Relaxed surfaces of DyCrWO6 (Pna21)

Miller indices refer to the conventional cell with roughly a = 10.9 Å, b = 5.2 Å, c = 7.3 Å. A slab's termination, or an adsorbate's site, needn't be the most stable one. Unless it was free, the lattice is the bulk crystal's, which may come from another functional.

A (310) slab (16 Cr, 16 Dy, 96 O and 16 W atoms), relaxed in r2SCAN+U:
144
Lattice="7.319 0 0 0 18.9206 0 0 0 27.2232" pbc="T T F"
O 0.806 2.33 7.718
O 6.732 10.436 7.707
O 1.92 16.908 8.15
O 3.799 5.167 8.304
O 7.022 5.168 8.251
O 4.079 18.483 8.397
O 7.073 18.608 8.384
O 5.307 7.358 8.636
O 3.486 14.86 8.624
Dy 1.65 4.224 8.657
O 0.234 14.771 8.666
Cr 0.072 16.662 8.736
O 5.59 1.967 8.893
O 1.801 6.505 8.938
O 5.475 16.323 8.945
W 3.568 16.796 8.88
W 0.101 1.306 9.02
Cr 7.217 6.872 9.022
O 1.788 10.971 9.071
Dy 1.822 13.313 9.1
W 3.69 6.819 9.239
Cr 3.797 1.238 9.324
W 7.212 10.419 9.352
Dy 5.537 14.144 9.494
O 1.896 0.797 9.553
Dy 5.538 4.14 9.55
Cr 3.595 10.494 9.713
O 3.185 8.55 9.846
O 0.4 8.676 9.768
O 3.955 12.415 9.767
O 7.015 12.356 9.783
O 3.383 3.088 10.081
O 0.338 3.223 10.107
O 5.46 10.099 10.089
O 0.493 16.971 10.603
O 3.196 17.018 10.616
O 6.826 6.051 10.716
O 4.116 5.992 10.76
O 7.055 0.896 11.021
O 4.005 0.839 11.146
O 1.86 13.008 11.266
O 4.165 14.405 11.432
O 6.841 14.445 11.477
O 0.296 10.602 11.61
O 3.324 10.7 11.587
Dy 1.841 18.788 11.574
O 5.452 3.2 11.657
Cr 0.037 12.5 11.747
Dy 1.765 8.9 11.77
W 3.663 12.675 11.832
Cr 0.035 2.645 11.901
W 3.637 2.752 12.035
O 5.534 16.733 12.04
O 1.878 2.059 12.157
O 1.754 6.631 12.157
O 5.44 12.143 12.155
W 7.309 16.059 12.157
Cr 3.706 16.124 12.323
Dy 5.521 9.859 12.35
W 7.251 6.089 12.508
O 1.801 15.599 12.533
Dy 5.534 0.037 12.615
Cr 3.648 6.26 12.651
O 6.979 8.097 12.654
O 3.944 8.187 12.719
O 3.179 4.328 12.808
O 0.467 4.37 12.86
O 5.49 5.812 13.11
O 0.316 17.918 13.051
O 3.372 17.893 13.155
O 4.158 1.787 13.538
O 6.868 1.751 13.643
O 3.208 12.839 13.58
O 0.498 12.803 13.686
O 1.83 8.778 14.114
O 7.031 15.618 14.069
O 3.976 15.592 14.172
O 4.126 10.22 14.363
O 6.839 10.261 14.416
O 0.285 6.403 14.505
O 3.32 6.493 14.57
Cr 7.307 8.329 14.573
Dy 1.874 14.552 14.608
W 3.591 8.501 14.715
O 5.461 17.911 14.69
Dy 1.861 4.731 14.873
Cr 0.047 17.387 14.901
O 1.781 2.447 15.068
O 5.413 7.959 15.067
O 5.538 12.531 15.066
W 3.65 17.451 15.066
W 7.297 11.838 15.188
O 1.874 16.777 15.184
Cr 3.695 11.944 15.323
W 0.004 1.915 15.391
Cr 3.697 2.089 15.477
Dy 5.425 5.69 15.453
O 6.984 3.89 15.636
O 3.955 3.987 15.613
O 1.793 11.389 15.566
Dy 5.5 14.723 15.649
O 3.181 0.144 15.747
O 0.505 0.184 15.791
O 5.52 1.582 15.958
O 0.345 13.751 16.077
O 3.395 13.694 16.203
O 3.167 8.539 16.508
O 0.456 8.598 16.464
O 4.153 16.539 16.62
O 6.856 16.493 16.607
O 1.801 4.491 17.135
O 3.997 11.366 17.117
O 7.043 11.501 17.143
O 3.355 2.234 17.44
O 6.845 6.039 17.377
O 0.295 2.175 17.457
Cr 7.255 4.096 17.51
O 4.059 5.914 17.455
Dy 1.878 0.446 17.729
Dy 1.878 10.449 17.673
O 5.555 13.792 17.671
W 3.552 4.171 17.871
Cr 0.138 13.351 17.899
W 0.031 7.771 17.984
Dy 5.482 1.277 18.124
O 5.448 3.619 18.152
Cr 3.557 7.718 18.202
W 3.76 13.284 18.203
O 5.461 8.084 18.285
O 1.931 12.622 18.331
W 7.227 16.714 18.343
O 1.816 17.188 18.278
Cr 3.731 16.848 18.488
O 1.648 7.232 18.588
Dy 5.31 10.366 18.566
O 3.893 18.739 18.557
O 7.145 18.651 18.599
O 3.413 14.902 18.839
O 0.42 15.027 18.826
O 0.14 9.423 18.919
O 3.363 9.422 18.973
O 5.58 16.602 19.073
O 3.072 4.154 19.516
O 4.465 12.26 19.505

A (100) slab (4 Cr, 4 Dy, 24 O and 4 W atoms), relaxed in r2SCAN+U:
36
Lattice="5.1573 0 0 0 7.319 0 0 0 27.024" pbc="T T F"
O 2.082 6.88 7.564
O 4.448 0.756 8.567
W 2.87 0.017 9.002
O 2.142 1.883 9.13
Cr 2.726 3.71 9.432
O 3.514 5.482 9.384
Dy 0.257 1.717 10.361
O 1.258 3.931 10.52
O 1.431 7.008 10.462
O 3.752 3.349 10.973
O 3.898 0.256 11.104
Dy 4.9 5.529 11.194
O 1.759 1.828 12.083
Cr 2.366 7.301 12.184
O 2.898 5.391 12.323
W 2.282 3.6 12.424
O 0.639 4.091 13.045
O 0.619 6.83 13.112
O 3.197 3.17 13.912
O 3.217 0.432 13.979
W 4.861 7.26 14.6
O 0.319 1.732 14.7
Cr 4.945 3.642 14.84
O 4.338 5.487 14.941
Dy 2.321 1.869 15.83
O 1.32 3.915 15.92
O 1.174 7.008 16.051
O 3.836 0.272 16.504
O 4.009 3.349 16.561
Dy 2.835 5.376 16.662
Cr 0.147 0.05 17.592
O 0.935 1.823 17.64
O 4.72 5.542 17.894
W 0.291 3.677 18.022
O 1.869 4.416 18.457
O 4.661 3.221 19.459

A (010) slab (8 Cr, 8 Dy, 48 O and 8 W atoms), relaxed in r2SCAN+U:
72
Lattice="7.319 0 0 0 10.891 0 0 0 25.6075" pbc="T T F"
O 0.548 9.229 7.036
O 3.328 0.395 7.719
O 5.527 9.596 8.205
O 3.385 3.355 8.325
O 0.23 3.46 8.474
W 7.28 9.259 8.644
O 5.5 1.791 8.695
Cr 3.719 9.59 8.718
W 3.617 1.634 8.968
Cr 0.044 1.747 9.264
Dy 5.507 3.975 9.284
O 7.07 7.579 9.298
O 1.843 9.446 9.304
Dy 1.776 4.72 9.389
O 4.038 7.835 9.507
O 1.899 1.566 9.771
O 7.106 10.806 9.975
O 3.963 10.843 10.139
O 3.945 5.211 10.308
O 7.021 5.136 10.431
O 1.867 6.65 10.6
O 4.227 2.528 10.771
O 6.843 2.518 10.957
Cr 0.012 6.918 11.109
W 3.66 7.094 11.091
Dy 1.883 10.594 11.158
O 1.773 3.907 11.412
Dy 5.429 0.729 11.702
O 5.45 7.064 11.764
Cr 3.658 4.061 11.914
O 0.467 8.696 11.925
O 3.194 8.613 12.002
W 7.3 3.992 12.101
O 5.504 4.22 12.535
O 0.282 0.33 12.788
O 3.379 0.393 12.825
O 0.282 5.775 12.82
O 3.379 5.839 12.782
O 5.504 9.666 13.072
W 7.3 9.437 13.507
O 3.194 3.168 13.605
O 0.467 3.251 13.682
Cr 3.658 9.507 13.693
O 5.45 1.618 13.844
Dy 5.429 6.174 13.905
O 1.773 9.352 14.196
Dy 1.883 5.149 14.45
Cr 0.012 1.472 14.499
W 3.66 1.648 14.516
O 6.843 7.964 14.651
O 4.227 7.974 14.836
O 1.867 1.204 15.007
O 7.021 10.582 15.177
O 3.945 10.657 15.3
O 3.963 5.397 15.469
O 7.106 5.36 15.632
O 1.899 7.012 15.836
O 4.038 2.39 16.1
Dy 1.776 10.165 16.219
O 7.07 2.134 16.309
O 1.843 4 16.304
Cr 0.044 7.193 16.343
Dy 5.507 9.421 16.324
W 3.617 7.08 16.64
Cr 3.719 4.144 16.889
O 5.5 7.236 16.913
W 7.28 3.814 16.963
O 0.23 8.906 17.134
O 3.385 8.801 17.283
O 5.527 4.15 17.402
O 3.328 5.84 17.889
O 0.548 3.784 18.572

A (210) slab (12 Cr, 12 Dy, 72 O and 12 W atoms), relaxed in r2SCAN+U:
108
Lattice="7.319 0 0 0 15.0001 0 0 0 26.2831" pbc="T T F"
O 5.563 7.556 7.613
O 4.001 5.093 7.677
O 1.871 3.515 7.757
O 6.959 5.262 7.826
Cr 3.751 6.941 8.254
W 7.215 6.962 8.342
Dy 5.414 10.045 8.261
Cr 0.039 3.359 8.389
O 1.768 6.694 8.408
W 3.538 3.508 8.472
O 3.459 1.572 8.556
O 5.443 3.072 8.645
O 0.166 8.887 8.632
O 0.219 1.496 8.673
O 4.157 11.631 8.684
O 6.896 11.74 8.679
O 3.496 8.827 8.762
Dy 1.827 0.119 9.378
Dy 5.506 1.01 9.599
O 1.788 12.853 9.851
O 3.176 4.04 10.146
O 0.484 4.058 10.146
O 3.972 6.777 10.126
O 6.961 6.821 10.138
O 7.019 14.29 10.207
O 3.973 14.387 10.17
O 5.463 9.274 10.331
W 0.003 12.311 10.291
Cr 3.714 12.415 10.281
Cr 0.039 8.866 10.606
W 3.59 8.903 10.666
Dy 1.887 5.927 10.786
O 1.844 8.188 10.887
O 5.552 12.144 10.997
O 3.165 10.581 11.112
O 0.526 10.686 11.093
O 4.165 1.623 11.435
O 1.86 0.257 11.549
O 6.839 1.712 11.472
O 5.513 4.061 11.599
W 7.273 3.429 11.827
Dy 5.455 6.367 11.86
Cr 3.702 3.452 11.984
Cr 0.036 14.843 12.116
W 3.67 14.933 12.156
O 1.779 3.046 12.271
O 4.103 8.186 12.332
O 3.351 13.057 12.333
O 0.311 5.423 12.376
O 6.869 8.227 12.439
O 0.34 12.958 12.373
O 3.348 5.374 12.487
O 5.462 14.553 12.595
Dy 1.863 11.397 13.018
Dy 5.523 12.326 13.265
O 1.803 9.169 13.688
O 3.209 0.495 13.844
O 7.007 3.348 13.796
O 3.971 3.299 13.907
O 4 10.764 13.91
O 0.444 0.536 13.951
O 5.438 5.676 14.013
O 7.011 10.665 13.95
W 0.01 8.789 14.127
Cr 3.696 8.879 14.167
Cr 0.043 5.271 14.299
Dy 1.796 2.355 14.423
W 3.614 5.294 14.456
O 1.853 4.662 14.684
O 5.52 8.465 14.734
O 3.18 7.01 14.811
O 0.506 7.099 14.848
O 4.186 13.036 15.19
O 6.825 13.141 15.171
O 1.892 11.579 15.286
O 5.504 0.534 15.396
Dy 5.546 2.795 15.497
W 7.25 14.82 15.618
Cr 3.699 14.857 15.677
Cr 0.054 11.308 16.002
W 3.662 11.411 15.992
O 1.804 14.449 15.952
O 3.301 1.901 16.145
O 4.143 4.664 16.137
O 6.835 4.683 16.138
O 0.313 9.336 16.113
O 3.359 9.432 16.076
O 0.312 1.945 16.157
O 5.447 10.87 16.432
Dy 1.847 7.712 16.684
Dy 5.487 8.604 16.905
O 7.155 14.895 17.521
O 1.783 5.65 17.639
O 3.878 7.226 17.61
O 3.237 11.982 17.604
O 0.498 12.091 17.599
O 7.119 7.15 17.727
O 3.825 14.835 17.651
W 7.197 5.214 17.811
W 3.556 1.76 17.941
O 5.428 2.028 17.875
Cr 3.699 5.363 17.894
Cr 0.091 1.781 18.029
Dy 1.754 13.677 18.022
O 3.3 3.46 18.457
O 5.531 5.207 18.526
O 0.341 3.629 18.606
O 1.904 1.167 18.67
